Relaxed point defects in ScMn4N5 (I4/m)

Each is one defect in a periodic cell, named by the atoms that it adds and removes. Nearby atoms may have rearranged, and its site needn't be the most stable one. Unless it was free, the lattice is the bulk crystal's, which may come from another functional.

One N vacancy (Mn32N39Sc8, net moment 0.2 μB), relaxed in r2SCAN:
79
Lattice="6.7217 -6.7217 0 -6.7217 -6.7217 0 0 6.7217 -8.5517" pbc="T T T"
N 1.304 -4.112 -6.458
N -4.064 -1.269 -6.484
N 2.635 -1.306 -6.461
N 0.069 -6.712 -6.425
Mn 2.045 -6.047 -6.361
N -2.627 -5.422 -6.42
Mn -0.668 -4.689 -6.421
Sc -3.345 -3.354 -6.416
Sc 3.353 -3.381 -6.428
N 5.429 -2.653 -6.415
N -1.286 -2.639 -6.418
Mn -6.023 -2.031 -6.418
Mn 0.686 -2.03 -6.439
Mn -2.04 -0.672 -6.427
Mn 4.676 -0.697 -6.405
N -0.017 0.016 -6.417
Mn 2.047 0.691 -6.429
N -2.686 1.277 -6.446
Mn -0.674 2.051 -6.426
N 1.311 2.663 -6.432
N 0.715 -8.789 -4.267
N -2.057 -7.443 -4.285
Sc 0.001 -6.723 -4.268
N 2.075 -6.019 -4.26
Mn -2.675 -5.401 -4.284
Mn 4.047 -5.401 -4.268
N -0.711 -4.654 -4.281
Mn -5.392 -4.05 -4.279
Mn 1.33 -4.05 -4.273
N -3.361 -3.35 -4.274
N 3.361 -3.35 -4.277
Mn -1.317 -2.677 -4.271
Mn 5.405 -2.677 -4.281
N 0.715 -2.067 -4.285
Mn -4.042 -1.324 -4.26
Mn 2.679 -1.324 -4.292
N -2.057 -0.721 -4.267
Sc 0.001 -0.002 -4.283
N 2.075 0.703 -4.291
N -0.711 2.068 -4.27
Mn -4.676 -6.047 -2.191
N -1.286 -9.361 -2.134
Mn 0.686 -8.752 -2.113
N 2.635 -8.027 -2.091
Mn -2.04 -7.394 -2.125
N -0.017 -6.706 -2.134
Mn 2.047 -6.03 -2.123
N -2.686 -5.445 -2.106
N 4.095 -5.422 -2.132
Mn -0.674 -4.671 -2.126
Mn 6.054 -4.689 -2.13
N -5.418 -4.112 -2.094
N 1.311 -4.059 -2.12
Sc -3.369 -3.381 -2.124
Sc 3.376 -3.354 -2.136
N -1.293 -2.653 -2.137
Mn 0.699 -2.031 -2.133
N 2.658 -1.269 -2.068
Mn -2.046 -0.697 -2.147
N 0.069 0.01 -2.127
N -0.675 -11.393 0
Mn 1.303 -10.755 0
Mn -1.312 -9.385 0
N 0.71 -8.745 0
Mn -4.036 -8.068 0
Mn 2.669 -8.041 0
N -2.1 -7.389 0
N 4.666 -7.438 0
Sc 6.665 -6.75 0
Sc 0.003 -6.694 0
N 2.062 -5.983 0
Mn -2.663 -5.396 0
Mn 4.051 -5.399 0
N -0.639 -4.616 0
Mn 1.351 -4.032 0
N -3.389 -3.443 0
N 3.354 -3.39 0
Mn -1.313 -2.684 0
N 0.76 -2.042 0
